Relaxed point defects in SbOK3 (P1)

Each is one defect in a periodic cell, named by the atoms that it adds and removes. Nearby atoms may have rearranged, and its site needn't be the most stable one. Unless it was free, the lattice is the bulk crystal's, which may come from another functional.

One interstitial H atom (HK36O12Sb12, charge +1), loosely relaxed in r2SCAN:
61
Lattice="3.1544 4.3655 -9.106 12.3149 -0.0416 -0.1254 3.2141 -12.757 -8.9226" pbc="T T T"
O 17.123 -8.48 -16.906
O 13.811 -8.683 -16.807
O 7.677 -8.621 -16.79
O 10.951 -8.432 -16.782
K 12.474 -6.459 -15.379
K 6.28 -6.411 -15.375
K 15.509 -8.561 -14.87
K 9.31 -8.423 -14.781
Sb 9.56 -3.984 -14.758
Sb 15.777 -3.994 -14.838
K 12.804 -4.379 -12.67
K 6.653 -4.48 -12.603
K 15.823 -6.35 -12.161
K 9.658 -6.326 -12.07
Sb 12.713 -8.146 -11.89
Sb 6.519 0.315 -11.868
K 15.744 -10.31 -11.826
Sb 6.546 -8.226 -11.849
K 9.776 -1.772 -11.755
K 15.617 -1.809 -11.841
K 9.749 -10.284 -11.733
O 9.393 -2.292 -9.185
Sb 15.412 -12.737 -9.081
O 3.267 -10.776 -9.086
O 9.463 -10.829 -9.127
Sb 15.458 -4.218 -9.069
O 3.307 -2.254 -9.102
Sb 9.231 -12.741 -8.968
K 15.042 -8.368 -8.986
Sb 9.27 -4.218 -9.024
K 8.901 -8.38 -8.889
K 15.003 0.14 -8.937
K 12.28 2.306 -8.85
K 12.327 -6.277 -8.7
K 12.277 -2.258 -8.66
K 9.105 0.169 -8.721
K 6.149 2.317 -8.709
K 12.261 -10.758 -8.644
K 6.081 -10.709 -8.595
K 6.156 -6.276 -8.647
K 6.144 -2.217 -8.56
O 7.817 -4.344 -7.764
O 13.99 -4.332 -7.82
O 10.682 -4.456 -7.726
O 4.541 -4.433 -7.632
K 9.321 -2.358 -6.287
K 3.213 -2.222 -6.235
K 3.063 2.694 -6.071
K 9.207 2.658 -6.004
K 3.177 -6.042 -5.914
K 9.347 -6.043 -5.914
Sb 12.578 0.183 -5.881
K 12.39 -4.415 -5.802
Sb 6.41 0.202 -5.8
K 6.264 -4.449 -5.724
K 9.615 -0.047 -3.715
K 3.469 0.472 -3.638
K 12.609 -2.096 -3.168
K 6.429 -2.073 -3.091
Sb 9.523 -3.955 -2.858
H 3.286 -2.267 -2.649

One interstitial H atom (HK36O12Sb12, charge -1), loosely relaxed in r2SCAN:
61
Lattice="3.1544 4.3655 -9.106 12.3149 -0.0416 -0.1254 3.2141 -12.757 -8.9226" pbc="T T T"
O 13.8 -8.65 -16.857
O 17.1 -8.492 -16.92
O 10.935 -8.442 -16.862
O 7.661 -8.564 -16.708
K 12.531 -6.463 -15.406
K 6.275 -6.419 -15.341
Sb 15.725 -4.007 -14.956
K 15.497 -8.674 -14.893
Sb 9.555 -4.089 -14.897
K 9.367 -8.226 -14.775
K 12.866 -4.285 -12.682
K 6.737 -4.32 -12.599
K 15.796 -6.347 -12.23
Sb 12.745 -8.333 -11.991
K 9.884 -6.136 -11.957
Sb 6.57 -8.099 -11.861
K 15.821 -1.773 -11.868
K 15.858 -10.321 -11.819
K 9.605 -10.249 -11.79
K 9.88 -2.057 -11.72
H 11.324 -4.158 -10.698
O 9.425 -10.801 -9.166
O 15.568 -10.825 -9.218
O 3.32 -2.298 -9.158
Sb 15.376 -4.248 -9.115
O 9.132 -2.35 -9.148
K 8.79 0.123 -9.133
Sb 9.227 -12.72 -9.032
Sb 15.427 -12.747 -9.047
K 14.918 -8.383 -8.959
Sb 9.106 -4.279 -8.95
K 14.906 0.069 -8.981
K 8.916 -8.339 -8.865
K 12.215 -6.074 -8.932
K 12.25 2.291 -8.869
K 12.091 -2.357 -8.795
K 12.244 -10.78 -8.696
K 6.088 -10.701 -8.661
K 6.124 -6.291 -8.665
K 6.063 2.328 -8.725
K 6.12 -2.267 -8.565
O 13.918 -4.284 -7.847
O 4.447 -4.521 -7.681
O 10.55 -4.426 -7.664
O 7.703 -4.374 -7.603
K 3.12 -2.286 -6.3
K 9.206 -2.292 -6.311
K 9.152 2.585 -6.162
K 3.176 2.61 -5.978
K 3.051 -6.014 -5.891
K 9.25 -6.003 -5.893
Sb 12.583 0.193 -5.9
K 12.31 -4.417 -5.824
Sb 6.346 0.242 -5.816
K 6.076 -4.565 -5.645
K 9.602 0.154 -3.728
K 3.429 -0.102 -3.635
K 6.458 -2.123 -3.156
K 12.541 -2.115 -3.185
Sb 3.32 -3.916 -2.861
Sb 9.493 -3.949 -2.861

One interstitial H atom (HK36O12Sb12, atomic moments summing to 0.4 μB), relaxed in r2SCAN:
61
Lattice="3.1544 4.3655 -9.106 12.3149 -0.0416 -0.1254 3.2141 -12.757 -8.9226" pbc="T T T"
O 17.126 -8.483 -16.904
O 13.825 -8.665 -16.795
O 7.673 -8.619 -16.782
O 10.968 -8.441 -16.785
K 12.486 -6.465 -15.39
K 6.3 -6.417 -15.36
K 15.518 -8.54 -14.862
Sb 15.718 -4.042 -14.897
K 9.327 -8.467 -14.796
Sb 9.6 -4.016 -14.836
K 12.787 -4.35 -12.687
K 6.658 -4.375 -12.637
K 15.843 -6.314 -12.161
K 9.635 -6.31 -12.088
Sb 6.548 -8.234 -11.862
Sb 12.713 -8.127 -11.892
K 15.741 -10.322 -11.823
K 15.734 -1.845 -11.818
Sb 6.496 0.243 -11.801
K 9.747 -10.287 -11.743
K 9.656 -1.786 -11.743
Sb 15.414 -12.741 -9.082
O 3.264 -10.777 -9.079
O 9.461 -10.837 -9.149
O 3.245 -2.258 -9.058
O 9.459 -2.29 -9.143
Sb 9.249 -12.752 -8.97
K 15.048 -8.367 -8.968
Sb 9.283 -4.212 -9.018
Sb 15.444 -4.223 -9.034
K 15.023 0.151 -8.981
K 8.895 -8.389 -8.87
K 12.269 2.31 -8.86
K 9.052 0.161 -8.751
K 6.155 2.345 -8.802
K 12.26 -10.762 -8.655
K 12.326 -6.279 -8.701
K 6.157 -6.236 -8.676
K 12.3 -2.258 -8.653
K 6.095 -10.734 -8.611
K 6.132 -2.211 -8.63
O 13.981 -4.354 -7.78
O 7.83 -4.337 -7.753
O 10.69 -4.475 -7.714
O 4.529 -4.435 -7.6
K 9.319 -2.352 -6.294
K 3.22 -2.229 -6.193
K 3.062 2.669 -6.09
K 9.228 2.644 -6.011
K 9.345 -6.051 -5.924
Sb 12.55 0.196 -5.888
K 3.167 -6.033 -5.844
K 12.375 -4.418 -5.767
Sb 6.421 0.22 -5.805
K 6.271 -4.457 -5.714
K 9.609 -0.121 -3.713
K 3.461 0.485 -3.642
K 12.732 -2.08 -3.155
K 6.305 -2.07 -3.087
Sb 9.517 -3.963 -2.879
H 3.287 -2.13 -2.578
